Relaxed structures from a DFT study of these cases:
- Mo(CO)6 adsorbed on a full inhibitor layer of trimethoxy(phenyl)silane (bound by SiPh(OMe)3 + H* → SiC8H11O2* + CH4O; 2.1 per nm²) on amorphous SiO2 with 4.1 OH per nm²
- the reaction [C8H11O2Si]* + Mo(CO)6 → [C8H11O2Si]Mo(CO)5* + CO at a full inhibitor layer of trimethoxy(phenyl)silane (bound by SiPh(OMe)3 + H* → SiC8H11O2* + CH4O; 2.1 per nm²) on amorphous SiO2 with 4.1 OH per nm²
- the reaction Mo(CO)6 → Mo(CO)5* + CO at a full inhibitor layer of trimethoxy(phenyl)silane (bound by SiPh(OMe)3 + H* → SiC8H11O2* + CH4O; 2.1 per nm²) on amorphous SiO2 with 4.1 OH per nm²
- Mo(CO)6 adsorbed on a full inhibitor layer of trimethoxy(phenyl)silane (bound by SiPh(OMe)3 + H* → SiC8H11O2* + CH4O; 2.1 per nm²), less one molecule per cell, on amorphous SiO2 with 4.1 OH per nm²
- the reaction Mo(CO)6 → Mo(CO)5* + CO at a full inhibitor layer of trimethoxy(phenyl)silane (bound by SiPh(OMe)3 + H* → SiC8H11O2* + CH4O; 2.1 per nm²), less one molecule per cell, on amorphous SiO2 with 4.1 OH per nm²
- the reaction [C8H11O2Si]* + Mo(CO)6 → [C8H11O2Si]Mo(CO)5* + CO at a full inhibitor layer of trimethoxy(phenyl)silane (bound by SiPh(OMe)3 + H* → SiC8H11O2* + CH4O; 2.1 per nm²), less one molecule per cell, on amorphous SiO2 with 4.1 OH per nm²

They can include metastable forms and reference structures, such as a clean host or a free molecule. Learned potentials proposed many of the starting structures, and made any amorphous part.

A slab (C22H32MoO70Si31), relaxed in r2SCAN+rVV10 with the first 34 atoms held:
156
Lattice="12.0481 0 0 -0.1842 12.0409 0 0 0 30" pbc="T T F"
H 6.495 8.504 6
H 1.397 2.37 6.221
H 5.891 4.253 6.189
H 11.44 11.547 6.236
O 0.269 11.591 6.618
O 0.771 2.226 6.933
O 8.161 3.645 7.092
H 10.633 4.226 7.212
Si 6.606 3.958 7.436
Si 6.571 8.685 7.449
Si 0.771 0.764 7.654
O 7.192 10.182 7.744
H 2.94 4.14 7.884
Si 9.444 3.98 8.027
O 5.941 2.668 8.148
O 7.549 7.546 8.092
O 5.076 8.57 8.086
O 2.237 0.405 8.21
O 6.488 5.182 8.481
O 9.145 0.083 8.704
O 11.695 0.874 8.784
O 9.067 5.368 8.81
O 3.884 10.753 8.875
O 9.703 2.679 8.951
Si 7.654 6.183 8.968
Si 7.948 10.878 9.001
Si 3.326 0.06 9.346
Si 10.2 1.178 9.301
Si 4.285 9.267 9.312
O 8.806 9.659 9.647
O 2.968 8.441 9.835
O 6.863 11.426 10.101
O 5.329 9.28 10.562
O 2.308 11.819 10.685
Si 3.015 4.3 9.33
O 3.037 5.895 9.461
O 4.472 1.162 9.66
Si 5.366 2.512 9.67
O 4.375 3.738 9.994
O 1.791 3.624 10.155
O 7.316 6.451 10.524
Si 2.859 7.024 10.57
O 6.52 2.625 10.817
O 10.339 1.094 10.901
Si 9.185 9.472 11.215
O 1.407 6.796 11.258
O 11.705 3.275 11.539
O 10.673 10.007 11.45
O 4.128 7.039 11.592
Si 1.267 3.327 11.66
O 9.008 7.963 11.744
Si 7.096 11.491 11.708
O 9.029 3.167 11.795
Si 10.439 2.35 11.931
Si 4.978 8.4 11.923
O 7.964 0.857 12.031
Si 7.597 2.426 12.021
Si 7.675 7.065 11.97
Si 1.988 0.307 12.12
O 8.154 10.345 12.106
O 1.952 1.944 12.21
O 0.297 11.846 12.311
O 6.408 7.94 12.522
O 1.633 4.591 12.649
Si 1.129 6.147 12.718
Si 11.433 10.6 12.742
O 5.852 11.347 12.731
O 3.995 9.277 12.858
O 8.001 5.922 13.05
O 0.328 9.374 13.215
O 11.651 6.23 13.267
O 2.718 11.64 13.259
O 10.76 1.788 13.401
O 7.082 2.735 13.527
H 5.55 5.058 13.472
H 3.782 5.042 13.576
O 1.914 7.168 13.727
O 10.366 11.177 13.832
Si 3.36 10.306 13.938
C 4.699 4.935 14.145
Si 1.151 8.505 14.302
H 7.9 10.229 14.362
Si 5.941 11.305 14.39
Si 10.322 0.643 14.458
H 4.739 3.928 14.576
Si 8.538 5.728 14.568
O 9.238 4.275 14.661
O 8.763 0.922 14.763
Si 11.269 6.585 14.829
Si 7.427 1.837 14.874
O 9.685 6.846 14.906
O 2.286 9.501 14.861
O 7.091 10.289 14.881
O 4.524 10.763 14.936
O 6.219 0.761 14.967
H 2.044 2.016 15.082
O 4.706 5.933 15.167
H 2.246 3.766 15.3
O 0.028 7.928 15.324
H 9.41 3.957 15.565
O 7.347 5.949 15.619
O 11.815 5.386 15.748
O 11.223 0.705 15.787
C 1.956 2.836 15.795
H 11.73 1.529 15.96
H 4.15 8.315 16.093
O 7.531 2.69 16.222
O 0.593 2.894 16.234
Si 5.877 5.953 16.291
H 6.872 3.355 16.52
H 2.615 2.649 16.645
Si 11.944 4.242 16.868
C 4.653 8.373 17.05
O 5.891 4.533 17.14
O 1.025 10.913 17.138
O 10.419 3.78 17.217
H 1.246 6.817 17.423
C 5.553 7.368 17.415
O 8.427 11.486 17.518
H 3.707 10.219 17.584
H 3.867 4.529 17.674
C 0.174 10.62 17.837
O 10.258 7.25 17.939
C 4.393 9.442 17.898
C 4.834 4.165 18.03
H 10.608 1.889 18.073
H 4.81 3.076 18.092
C 9.276 10.991 18.09
H 9.009 2.646 18.158
C 10.078 2.831 18.235
C 1.472 6.15 18.249
C 0.933 4.855 18.263
C 10.451 8.287 18.374
C 6.18 7.452 18.665
H 5.02 4.582 19.021
H 6.884 6.683 18.971
C 5.02 9.508 19.137
H 10.324 3.231 19.221
H 2.734 7.582 19.234
Mo 10.78 10.136 19.234
C 1.265 4.01 19.332
C 2.306 6.587 19.271
H 0.882 2.994 19.363
C 5.911 8.511 19.523
H 4.816 10.337 19.806
C 11.116 11.937 20.129
C 2.601 5.743 20.335
C 2.083 4.453 20.364
C 0.19 9.349 20.431
H 6.395 8.561 20.491
O 11.505 0.899 20.645
C 9.412 9.689 20.683
H 3.245 6.09 21.134
O 0.997 8.95 21.135
H 2.319 3.79 21.189
O 8.674 9.447 21.523

A slab (C22H32MoO70Si31), relaxed in r2SCAN+rVV10 with the first 34 atoms held:
156
Lattice="12.0481 0 0 -0.1842 12.0409 0 0 0 30" pbc="T T F"
H 6.495 8.504 6
H 1.397 2.37 6.221
H 5.891 4.253 6.189
H 11.44 11.547 6.236
O 0.269 11.591 6.618
O 0.771 2.226 6.933
O 8.161 3.645 7.092
H 10.633 4.226 7.212
Si 6.606 3.958 7.436
Si 6.571 8.685 7.449
Si 0.771 0.764 7.654
O 7.192 10.182 7.744
H 2.94 4.14 7.884
Si 9.444 3.98 8.027
O 5.941 2.668 8.148
O 7.549 7.546 8.092
O 5.076 8.57 8.086
O 2.237 0.405 8.21
O 6.488 5.182 8.481
O 9.145 0.083 8.704
O 11.695 0.874 8.784
O 9.067 5.368 8.81
O 3.884 10.753 8.875
O 9.703 2.679 8.951
Si 7.654 6.183 8.968
Si 7.948 10.878 9.001
Si 3.326 0.06 9.346
Si 10.2 1.178 9.301
Si 4.285 9.267 9.312
O 8.806 9.659 9.647
O 2.968 8.441 9.835
O 6.863 11.426 10.101
O 5.329 9.28 10.562
O 2.308 11.819 10.685
Si 2.993 4.288 9.332
O 2.975 5.883 9.488
O 4.472 1.165 9.662
Si 5.358 2.522 9.666
O 4.367 3.747 9.988
O 1.783 3.563 10.136
O 7.306 6.46 10.518
Si 2.836 7.029 10.584
O 6.523 2.652 10.802
O 10.351 1.102 10.901
Si 9.186 9.477 11.219
O 1.398 6.827 11.309
O 10.672 10.005 11.48
O 11.727 3.272 11.584
O 4.126 7.038 11.585
Si 1.293 3.308 11.664
O 9 7.968 11.741
Si 7.098 11.5 11.706
O 9.043 3.174 11.803
Si 10.452 2.348 11.944
Si 4.976 8.399 11.918
O 7.965 0.873 11.989
Si 7.603 2.44 11.996
Si 7.666 7.07 11.963
Si 2.001 0.294 12.13
O 8.16 10.359 12.113
O 1.971 1.927 12.221
O 0.313 11.824 12.323
O 6.405 7.949 12.522
O 1.725 4.584 12.598
O 5.864 11.372 12.747
Si 1.176 6.112 12.755
Si 11.46 10.576 12.767
O 4.005 9.274 12.863
O 7.979 5.921 13.034
O 0.349 9.34 13.223
O 2.733 11.622 13.265
O 10.742 1.763 13.41
O 11.716 6.108 13.36
O 7.066 2.72 13.506
H 4.481 5.455 13.492
O 1.948 7.143 13.763
O 10.433 11.158 13.894
Si 3.362 10.287 13.951
Si 1.169 8.477 14.324
H 7.89 10.227 14.367
Si 5.933 11.306 14.402
Si 10.3 0.624 14.467
C 4.358 5.026 14.487
Si 8.535 5.757 14.547
H 5.016 4.154 14.576
H 3.325 4.706 14.615
O 8.71 0.846 14.67
O 9.256 4.325 14.718
Si 7.412 1.795 14.825
O 9.686 6.88 14.828
H 2.791 2.296 14.929
Si 11.263 6.556 14.879
O 2.302 9.478 14.876
O 7.088 10.295 14.896
O 6.183 0.765 15.004
O 4.528 10.745 14.952
O 0.041 7.898 15.337
H 8.868 3.756 15.408
O 1.173 3.414 15.499
O 4.65 6.018 15.476
O 7.338 5.965 15.595
H 1.459 1.367 15.658
C 2.032 2.295 15.712
O 11.089 0.75 15.86
O 11.632 5.433 15.959
O 7.656 2.707 16.131
H 11.087 1.614 16.326
H 4.966 8.69 16.271
Si 5.954 5.934 16.428
H 6.994 3.349 16.5
Si 0.308 4.169 16.643
H 2.53 2.354 16.685
O 0.447 10.519 16.788
O 11.228 3.09 17.173
O 6.035 4.447 17.16
H 1.705 6.707 17.186
C 5.301 8.528 17.288
H 3.981 4.262 17.501
O 7.952 11.728 17.532
C 11.663 10.376 17.551
C 5.825 7.286 17.663
H 4.969 2.804 17.771
H 9.666 4.341 17.758
C 4.931 3.888 17.886
O 9.422 7.288 17.931
H 4.804 10.523 17.891
C 1.866 6.066 18.047
C 8.789 11.138 18.031
C 10.205 3.457 18.108
C 1.306 4.78 18.074
H 9.508 2.624 18.179
C 5.203 9.565 18.207
C 9.7 8.322 18.326
H 5.012 4.147 18.941
C 6.242 7.107 18.987
H 10.643 3.66 19.087
C 2.627 6.537 19.11
H 3.061 7.529 19.07
Mo 10.285 10.16 19.07
C 1.534 3.98 19.202
H 1.105 2.984 19.253
H 6.654 6.152 19.299
C 5.619 9.37 19.52
C 10.925 11.977 19.739
C 6.136 8.138 19.911
O 11.486 0.959 20.089
C 2.833 5.731 20.224
C 11.73 9.221 20.174
H 5.543 10.176 20.241
C 2.289 4.452 20.27
C 9.038 10.011 20.684
O 0.483 8.709 20.807
H 6.458 7.987 20.935
H 2.446 3.825 21.14
H 3.42 6.103 21.056
O 8.376 9.959 21.615

A slab (C16H32O64Si31), relaxed in r2SCAN+rVV10 with the first 34 atoms held:
143
Lattice="12.0481 0 0 -0.1842 12.0409 0 0 0 30" pbc="T T F"
H 6.495 8.504 6
H 1.397 2.37 6.221
H 5.891 4.253 6.189
H 11.44 11.547 6.235
O 0.269 11.591 6.618
O 0.771 2.226 6.933
O 8.161 3.645 7.092
H 10.633 4.226 7.212
Si 6.606 3.958 7.436
Si 6.571 8.685 7.449
Si 0.771 0.764 7.654
O 7.192 10.182 7.744
H 2.94 4.14 7.884
Si 9.444 3.98 8.027
O 5.941 2.668 8.148
O 7.549 7.546 8.092
O 5.076 8.57 8.086
O 2.237 0.405 8.21
O 6.488 5.182 8.481
O 9.145 0.083 8.704
O 11.695 0.874 8.784
O 9.067 5.368 8.81
O 3.884 10.753 8.875
O 9.703 2.679 8.951
Si 7.654 6.183 8.968
Si 7.948 10.878 9.001
Si 3.326 0.06 9.346
Si 10.2 1.178 9.301
Si 4.285 9.267 9.312
O 8.806 9.659 9.647
O 2.968 8.441 9.835
O 6.863 11.426 10.101
O 5.329 9.28 10.562
O 2.308 11.819 10.685
Si 2.996 4.288 9.332
O 2.972 5.881 9.495
O 4.471 1.165 9.662
Si 5.36 2.519 9.667
O 4.37 3.746 9.991
O 1.784 3.56 10.13
O 7.316 6.451 10.524
Si 2.835 7.032 10.588
O 6.524 2.638 10.807
O 10.355 1.099 10.9
Si 9.196 9.473 11.212
O 1.399 6.835 11.318
O 10.686 10.004 11.446
O 11.726 3.274 11.584
O 4.128 7.041 11.584
Si 1.293 3.313 11.659
O 9.013 7.965 11.736
Si 7.105 11.489 11.707
O 9.046 3.169 11.794
Si 10.455 2.345 11.942
Si 4.977 8.4 11.922
O 7.972 0.86 12.008
Si 7.612 2.428 11.996
Si 7.675 7.074 11.966
Si 2.007 0.301 12.129
O 8.171 10.352 12.107
O 1.969 1.932 12.219
O 0.325 11.819 12.338
O 6.411 7.953 12.517
O 1.728 4.59 12.589
Si 11.456 10.569 12.746
Si 1.193 6.121 12.768
O 5.875 11.35 12.751
O 3.997 9.274 12.864
H 4.639 5.193 13.084
O 7.998 5.944 13.059
O 0.328 9.323 13.21
O 2.758 11.646 13.258
O 10.74 1.759 13.408
O 11.748 6.099 13.406
O 7.096 2.719 13.509
O 1.97 7.167 13.762
O 10.398 11.146 13.844
Si 3.372 10.306 13.945
C 4.515 4.879 14.12
H 5.2 4.05 14.317
H 3.49 4.544 14.272
Si 1.172 8.494 14.316
H 7.938 10.262 14.445
Si 5.949 11.295 14.409
Si 10.322 0.604 14.461
Si 8.568 5.784 14.568
O 8.749 0.872 14.744
O 9.272 4.341 14.744
Si 7.428 1.8 14.836
Si 11.304 6.566 14.922
O 9.729 6.891 14.862
O 2.274 9.533 14.866
O 7.104 10.3 14.923
O 6.205 0.761 14.992
H 2.893 2.358 14.979
O 4.764 5.993 14.98
O 4.538 10.744 14.951
H 1.409 1.434 15.321
H 8.86 3.776 15.423
O 0.081 7.913 15.361
O 1.266 3.493 15.499
C 2.018 2.286 15.626
O 7.396 6.016 15.643
O 11.196 0.667 15.805
O 11.676 5.46 16.025
O 7.608 2.737 16.138
H 3.795 8.022 16.149
Si 5.865 5.967 16.163
H 11.201 1.514 16.296
H 6.908 3.378 16.429
H 2.354 2.128 16.656
Si 0.336 4.156 16.65
H 3.785 4.153 16.803
O 5.842 4.488 16.919
C 4.393 8.195 17.035
O 11.258 3.032 17.076
C 5.473 7.351 17.306
C 4.627 3.965 17.472
H 4.753 2.889 17.597
H 1.555 6.702 17.572
H 3.259 9.913 17.632
H 9.663 4.196 17.737
C 4.088 9.258 17.875
C 10.233 3.313 18.036
H 9.563 2.457 18.067
C 1.267 4.65 18.17
C 1.751 5.955 18.334
H 4.425 4.427 18.438
C 6.237 7.591 18.455
H 7.088 6.956 18.683
H 10.671 3.481 19.022
C 4.855 9.481 19.012
H 1.168 2.696 19.08
C 1.536 3.713 19.178
C 5.928 8.644 19.304
C 2.478 6.311 19.464
H 2.857 7.321 19.565
H 4.622 10.311 19.67
H 6.53 8.822 20.188
C 2.257 4.067 20.312
C 2.728 5.368 20.455
H 2.452 3.33 21.082
H 3.293 5.647 21.337

A slab (C16H32O64Si31), relaxed in r2SCAN+rVV10 with the first 34 atoms held:
143
Lattice="12.0481 0 0 -0.1842 12.0409 0 0 0 30" pbc="T T F"
H 6.495 8.504 6
H 1.397 2.37 6.221
H 5.891 4.253 6.189
H 11.44 11.547 6.235
O 0.269 11.591 6.618
O 0.771 2.226 6.933
O 8.161 3.645 7.092
H 10.633 4.226 7.212
Si 6.606 3.958 7.436
Si 6.571 8.685 7.449
Si 0.771 0.764 7.654
O 7.192 10.182 7.744
H 2.94 4.14 7.884
Si 9.444 3.98 8.027
O 5.941 2.668 8.148
O 7.549 7.546 8.092
O 5.076 8.57 8.086
O 2.237 0.405 8.21
O 6.488 5.182 8.481
O 9.145 0.083 8.704
O 11.695 0.874 8.784
O 9.067 5.368 8.81
O 3.884 10.753 8.875
O 9.703 2.679 8.951
Si 7.654 6.183 8.968
Si 7.948 10.878 9.001
Si 3.326 0.06 9.346
Si 10.2 1.178 9.301
Si 4.285 9.267 9.312
O 8.806 9.659 9.647
O 2.968 8.441 9.835
O 6.863 11.426 10.101
O 5.329 9.28 10.562
O 2.308 11.819 10.685
Si 3.011 4.302 9.332
O 3.013 5.896 9.481
O 4.471 1.164 9.661
Si 5.365 2.515 9.67
O 4.376 3.743 9.992
O 1.791 3.615 10.152
O 7.315 6.454 10.523
Si 2.846 7.031 10.587
O 6.519 2.629 10.821
O 10.351 1.096 10.898
Si 9.195 9.473 11.211
O 1.402 6.81 11.296
O 10.687 10.002 11.431
O 11.714 3.28 11.553
O 4.122 7.046 11.602
Si 1.276 3.33 11.663
O 9.016 7.963 11.736
Si 7.107 11.488 11.709
O 9.041 3.171 11.78
Si 10.449 2.35 11.931
Si 4.978 8.405 11.926
O 7.982 0.856 12.009
Si 7.614 2.422 12.007
Si 7.679 7.073 11.965
Si 1.996 0.312 12.12
O 8.166 10.345 12.104
O 1.962 1.948 12.21
O 0.306 11.849 12.307
O 6.411 7.945 12.52
O 1.656 4.592 12.648
Si 11.456 10.587 12.722
Si 1.143 6.144 12.757
O 5.875 11.361 12.751
O 4.003 9.286 12.868
O 8.007 5.931 13.045
O 0.368 9.365 13.17
O 2.734 11.653 13.256
O 10.751 1.779 13.398
H 5.594 4.984 13.43
O 11.68 6.177 13.352
O 7.126 2.71 13.528
H 3.822 4.965 13.487
O 1.928 7.174 13.759
O 10.391 11.149 13.817
Si 3.366 10.32 13.942
C 4.725 4.844 14.077
Si 1.158 8.522 14.303
Si 5.952 11.304 14.409
Si 10.363 0.612 14.453
H 4.753 3.829 14.487
H 7.951 10.288 14.506
Si 8.55 5.741 14.559
O 9.304 4.319 14.692
O 8.791 0.858 14.757
Si 7.474 1.796 14.859
H 1.857 2.249 14.865
Si 11.263 6.615 14.887
O 9.673 6.881 14.897
O 2.281 9.531 14.868
O 7.081 10.274 14.917
O 4.529 10.773 14.943
O 6.243 0.76 15.003
O 4.704 5.82 15.121
H 2.141 3.933 15.344
O 0.016 7.979 15.314
H 9.045 3.787 15.464
O 7.344 5.9 15.609
C 1.834 2.946 15.702
O 11.298 0.664 15.75
O 11.753 5.506 15.934
H 11.669 1.528 16.022
H 4.109 8.21 16.054
O 7.659 2.714 16.167
O 0.503 2.973 16.222
Si 5.862 5.86 16.255
H 2.529 2.609 16.474
H 6.954 3.318 16.503
Si 11.926 4.285 16.975
C 4.61 8.27 17.011
O 5.909 4.431 17.094
C 5.505 7.262 17.383
O 10.497 3.716 17.494
H 1.393 6.81 17.523
H 3.671 10.121 17.54
H 3.889 4.437 17.649
H 9.292 5.409 17.692
H 4.794 2.929 17.937
C 4.357 9.344 17.854
C 4.848 4.018 17.963
C 9.578 4.505 18.241
C 0.993 4.853 18.333
C 1.595 6.118 18.333
H 8.687 3.902 18.408
C 6.134 7.351 18.631
H 6.833 6.579 18.942
H 5.057 4.349 18.981
C 4.993 9.419 19.088
H 10.008 4.796 19.204
H 2.922 7.475 19.338
H 0.828 2.992 19.412
C 1.281 3.979 19.391
C 2.453 6.499 19.359
C 5.88 8.42 19.479
H 4.799 10.257 19.747
C 2.133 4.359 20.42
C 2.719 5.621 20.403
H 6.377 8.481 20.44
H 2.34 3.673 21.233
H 3.388 5.92 21.202

A slab (C22H32MoO70Si31), relaxed in r2SCAN+rVV10 with the first 34 atoms held:
156
Lattice="12.0481 0 0 -0.1842 12.0409 0 0 0 30" pbc="T T F"
H 6.495 8.504 6
H 1.397 2.37 6.221
H 5.891 4.253 6.189
H 11.44 11.547 6.235
O 0.269 11.591 6.618
O 0.771 2.226 6.933
O 8.161 3.645 7.092
H 10.633 4.226 7.212
Si 6.606 3.958 7.436
Si 6.571 8.685 7.449
Si 0.771 0.764 7.654
O 7.192 10.182 7.744
H 2.94 4.14 7.884
Si 9.444 3.98 8.027
O 5.941 2.668 8.148
O 7.549 7.546 8.092
O 5.076 8.57 8.086
O 2.237 0.405 8.21
O 6.488 5.182 8.481
O 9.145 0.083 8.704
O 11.695 0.874 8.784
O 9.067 5.368 8.81
O 3.884 10.753 8.875
O 9.703 2.679 8.951
Si 7.654 6.183 8.968
Si 7.948 10.878 9.001
Si 3.326 0.06 9.346
Si 10.2 1.178 9.301
Si 4.285 9.267 9.312
O 8.806 9.659 9.647
O 2.968 8.441 9.835
O 6.863 11.426 10.101
O 5.329 9.28 10.562
O 2.308 11.819 10.685
Si 3.018 4.295 9.328
O 3.047 5.891 9.455
O 4.474 1.159 9.659
Si 5.367 2.51 9.666
O 4.377 3.733 9.997
O 1.793 3.61 10.144
O 7.309 6.457 10.518
Si 2.865 7.02 10.563
O 6.538 2.621 10.793
O 10.352 1.102 10.903
O 1.413 6.782 11.245
Si 9.173 9.471 11.22
O 10.652 10.023 11.472
O 11.724 3.276 11.567
O 4.132 7.039 11.587
Si 1.29 3.319 11.658
O 9.005 7.96 11.744
Si 7.087 11.496 11.71
O 9.041 3.165 11.801
Si 10.454 2.353 11.94
Si 4.98 8.399 11.925
O 7.976 0.856 12.025
Si 7.604 2.426 12.003
Si 7.672 7.059 11.967
Si 1.989 0.298 12.123
O 8.131 10.335 12.112
O 1.962 1.934 12.21
O 0.294 11.843 12.322
O 6.412 7.94 12.525
O 1.694 4.582 12.631
Si 1.164 6.13 12.709
O 5.842 11.379 12.735
Si 11.424 10.604 12.761
O 4.005 9.276 12.867
O 7.996 5.898 13.025
O 0.3 9.371 13.241
O 11.694 6.156 13.269
O 2.712 11.625 13.259
O 10.763 1.787 13.418
O 7.049 2.745 13.491
H 3.856 5.318 13.554
H 5.574 4.921 13.696
O 1.931 7.178 13.701
Si 3.356 10.295 13.947
O 10.364 11.197 13.858
C 4.641 5.048 14.251
Si 1.147 8.49 14.306
H 7.811 10.15 14.298
Si 5.914 11.344 14.397
Si 10.267 0.656 14.457
Si 8.556 5.688 14.532
O 9.26 4.234 14.638
H 4.387 4.095 14.73
O 8.72 0.965 14.758
Si 11.296 6.52 14.825
O 9.716 6.786 14.842
Si 7.373 1.875 14.855
O 2.274 9.497 14.863
O 7.098 10.379 14.901
O 4.509 10.78 14.943
O 6.17 0.804 14.979
H 1.897 3.475 14.965
O 4.75 6.091 15.219
O 0.038 7.873 15.314
H 1.909 1.746 15.383
H 9.125 3.794 15.492
O 7.392 5.899 15.606
O 11.127 0.746 15.84
C 1.796 2.755 15.78
O 11.802 5.334 15.776
H 11.607 1.594 16.063
O 7.52 2.789 16.161
Si 5.945 6.042 16.319
O 0.497 2.846 16.38
H 4.079 8.333 16.423
H 2.569 2.933 16.53
H 6.836 3.405 16.514
O 9.13 8.955 16.457
C 9.645 9.917 16.8
Si 11.943 4.262 16.98
O 5.884 4.614 17.159
C 4.81 8.47 17.211
H 0.983 6.984 17.399
C 5.809 7.511 17.405
O 10.483 3.75 17.477
H 3.875 4.738 17.733
O 1.228 10.005 17.693
C 0.251 10.609 17.659
H 9.366 5.484 17.798
H 3.981 10.344 17.832
Mo 10.476 11.519 17.755
C 8.757 0.212 17.983
C 4.751 9.604 18.012
C 4.833 4.356 18.097
O 7.68 0.523 18.215
H 4.764 3.278 18.24
C 1.339 6.361 18.212
C 9.604 4.532 18.286
C 0.989 5.003 18.265
H 8.684 3.964 18.414
C 6.74 7.711 18.434
H 7.532 6.986 18.599
C 11.314 0.915 19.042
C 5.684 9.788 19.024
H 5.058 4.835 19.05
H 2.405 7.979 19.134
C 2.143 6.93 19.193
C 6.68 8.839 19.24
C 1.479 4.232 19.33
H 10.052 4.731 19.262
H 1.229 3.181 19.399
C 10.154 10.468 19.359
H 5.647 10.678 19.642
O 11.585 1.627 19.902
H 7.413 8.985 20.024
C 2.608 6.153 20.246
O 2.267 11.736 20.243
C 2.277 4.803 20.313
O 9.974 9.835 20.31
C 2.385 10.673 20.595
H 3.231 6.6 21.012
H 2.641 4.193 21.132

A slab (C21H32MoO69Si31), relaxed in r2SCAN+rVV10 with the first 34 atoms held:
154
Lattice="12.0481 0 0 -0.1842 12.0409 0 0 0 30" pbc="T T F"
H 6.495 8.504 6
H 1.397 2.37 6.221
H 5.891 4.253 6.189
H 11.44 11.547 6.235
O 0.269 11.591 6.618
O 0.771 2.226 6.933
O 8.161 3.645 7.092
H 10.633 4.226 7.212
Si 6.606 3.958 7.436
Si 6.571 8.685 7.449
Si 0.771 0.764 7.654
O 7.192 10.182 7.744
H 2.94 4.14 7.884
Si 9.444 3.98 8.027
O 5.941 2.668 8.148
O 7.549 7.546 8.092
O 5.076 8.57 8.086
O 2.237 0.405 8.21
O 6.488 5.182 8.481
O 9.145 0.083 8.704
O 11.695 0.874 8.784
O 9.067 5.368 8.81
O 3.884 10.753 8.875
O 9.703 2.679 8.951
Si 7.654 6.183 8.968
Si 7.948 10.878 9.001
Si 3.326 0.06 9.346
Si 10.2 1.178 9.301
Si 4.285 9.267 9.312
O 8.806 9.659 9.647
O 2.968 8.441 9.835
O 6.863 11.426 10.101
O 5.329 9.28 10.562
O 2.308 11.819 10.685
Si 3.018 4.296 9.328
O 3.05 5.892 9.455
O 4.474 1.159 9.66
Si 5.366 2.51 9.666
O 4.375 3.732 9.997
O 1.791 3.614 10.144
O 7.308 6.459 10.518
Si 2.867 7.02 10.563
O 6.537 2.624 10.792
O 10.35 1.1 10.903
O 1.413 6.786 11.241
Si 9.174 9.472 11.22
O 10.653 10.023 11.469
O 11.722 3.274 11.563
O 4.132 7.039 11.59
Si 1.287 3.321 11.656
O 9.004 7.962 11.745
Si 7.087 11.497 11.71
O 9.041 3.165 11.799
Si 10.452 2.352 11.939
Si 4.979 8.4 11.927
O 7.972 0.859 12.023
Si 7.602 2.428 12.002
Si 7.672 7.059 11.967
Si 1.989 0.301 12.122
O 8.133 10.338 12.113
O 1.963 1.938 12.208
O 0.293 11.848 12.318
O 6.412 7.941 12.526
O 1.683 4.586 12.63
Si 1.158 6.136 12.704
O 5.843 11.374 12.737
Si 11.427 10.607 12.757
O 4.003 9.277 12.868
O 7.995 5.895 13.022
O 0.31 9.378 13.233
O 11.685 6.174 13.256
O 2.71 11.626 13.26
O 10.764 1.786 13.417
O 7.047 2.749 13.489
H 5.503 5.024 13.582
H 3.744 5.197 13.676
O 1.926 7.179 13.702
Si 3.355 10.298 13.95
O 10.367 11.196 13.857
C 4.643 5.025 14.256
Si 1.147 8.495 14.304
H 7.807 10.146 14.298
Si 5.916 11.346 14.399
Si 10.264 0.654 14.453
Si 8.558 5.677 14.526
O 9.27 4.226 14.618
O 8.715 0.961 14.744
H 4.576 4.042 14.736
Si 11.293 6.529 14.814
O 9.711 6.781 14.845
Si 7.374 1.877 14.851
H 1.898 3.45 14.944
O 2.274 9.498 14.868
O 7.102 10.385 14.908
O 4.509 10.782 14.944
O 6.168 0.809 14.974
O 4.75 6.066 15.226
O 0.03 7.885 15.307
H 1.913 1.73 15.399
H 9.181 3.799 15.484
O 7.394 5.875 15.603
O 11.114 0.749 15.843
C 1.795 2.748 15.773
O 11.819 5.342 15.754
H 11.6 1.594 16.059
O 7.53 2.785 16.159
Si 5.95 6.019 16.32
O 0.492 2.848 16.364
H 4.117 8.34 16.413
H 2.564 2.944 16.523
H 6.846 3.396 16.518
O 9.177 8.937 16.496
C 9.664 9.916 16.834
Si 11.94 4.266 16.956
O 5.891 4.592 17.163
C 4.837 8.457 17.215
O 10.466 3.771 17.432
H 0.993 6.978 17.398
C 5.819 7.482 17.413
H 3.883 4.734 17.735
H 9.378 5.516 17.79
O 1.242 10.173 17.841
C 0.238 10.724 17.767
Mo 10.421 11.562 17.776
C 8.667 0.176 17.915
H 4.019 10.331 17.854
C 4.779 9.58 18.031
O 7.572 0.449 18.102
C 4.833 4.323 18.089
H 4.743 3.242 18.195
C 1.345 6.348 18.207
C 9.602 4.552 18.26
C 0.981 4.994 18.253
H 8.674 3.996 18.38
C 6.735 7.655 18.46
H 7.513 6.916 18.629
C 11.135 1.028 19.04
H 5.065 4.765 19.058
H 2.434 7.949 19.13
C 5.696 9.736 19.063
H 10.057 4.725 19.238
C 2.159 6.903 19.188
C 1.465 4.212 19.313
C 6.676 8.772 19.281
H 1.203 3.163 19.377
C 10.084 10.541 19.395
H 5.657 10.616 19.694
O 11.34 1.785 19.879
H 7.398 8.898 20.079
C 2.619 6.114 20.234
C 2.273 4.768 20.296
O 9.884 9.928 20.356
H 3.254 6.547 20.999
H 2.634 4.15 21.11
